Relaxed crystal structures

Tb2NiN2 (I4/mmm), relaxed in r2SCAN:
{"group": "I4/mmm", "cell": {"a": 3.473, "c": 11.943}, "sites": [["Tb", "4e", 0, 0, 0.3498], ["Ni", "2a", 0, 0, 0], ["N", "4e", 0, 0, 0.1571]]}

U2NiC2 (I4/mmm), no spin, relaxed in r2SCAN:
{"group": "I4/mmm", "cell": {"a": 3.543, "c": 11.138}, "sites": [["U", "4e", 0, 0, 0.3652], ["Ni", "2a", 0, 0, 0], ["C", "4e", 0, 0, 0.1682]]}

NiIr4 (I4/mmm), relaxed in r2SCAN:
{"group": "I4/mmm", "cell": {"a": 2.709, "c": 18.379}, "sites": [["Ir", "4e", 0, 0, 0.4061], ["Ni", "2a", 0, 0, 0], ["Ir", "4e", 0, 0, 0.1974]]}

NiOs2Ir2 (I4/mmm), relaxed in r2SCAN:
{"group": "I4/mmm", "cell": {"a": 2.7, "c": 18.49}, "sites": [["Ir", "4e", 0, 0, 0.4037], ["Ni", "2a", 0, 0, 0], ["Os", "4e", 0, 0, 0.1976]]}

NiOs2Ir2 (I4/mmm), no spin, relaxed in r2SCAN:
{"group": "I4/mmm", "cell": {"a": 2.701, "c": 18.423}, "sites": [["Ir", "4e", 0, 0, 0.4045], ["Ni", "2a", 0, 0, 0], ["Os", "4e", 0, 0, 0.1977]]}

Re2NiIr2 (I4/mmm), relaxed in r2SCAN:
{"group": "I4/mmm", "cell": {"a": 2.722, "c": 18.643}, "sites": [["Ir", "4e", 0, 0, 0.4027], ["Ni", "2a", 0, 0, 0], ["Re", "4e", 0, 0, 0.1939]]}

NiIr4 (Immm), relaxed in r2SCAN:
{"group": "Immm", "cell": {"a": 2.702, "b": 3.766, "c": 13.328}, "sites": [["Ni", "2a", 0, 0, 0], ["Ir", "4i", 0, 0, 0.1973], ["Ir", "4i", 0, 0, 0.4038]]}
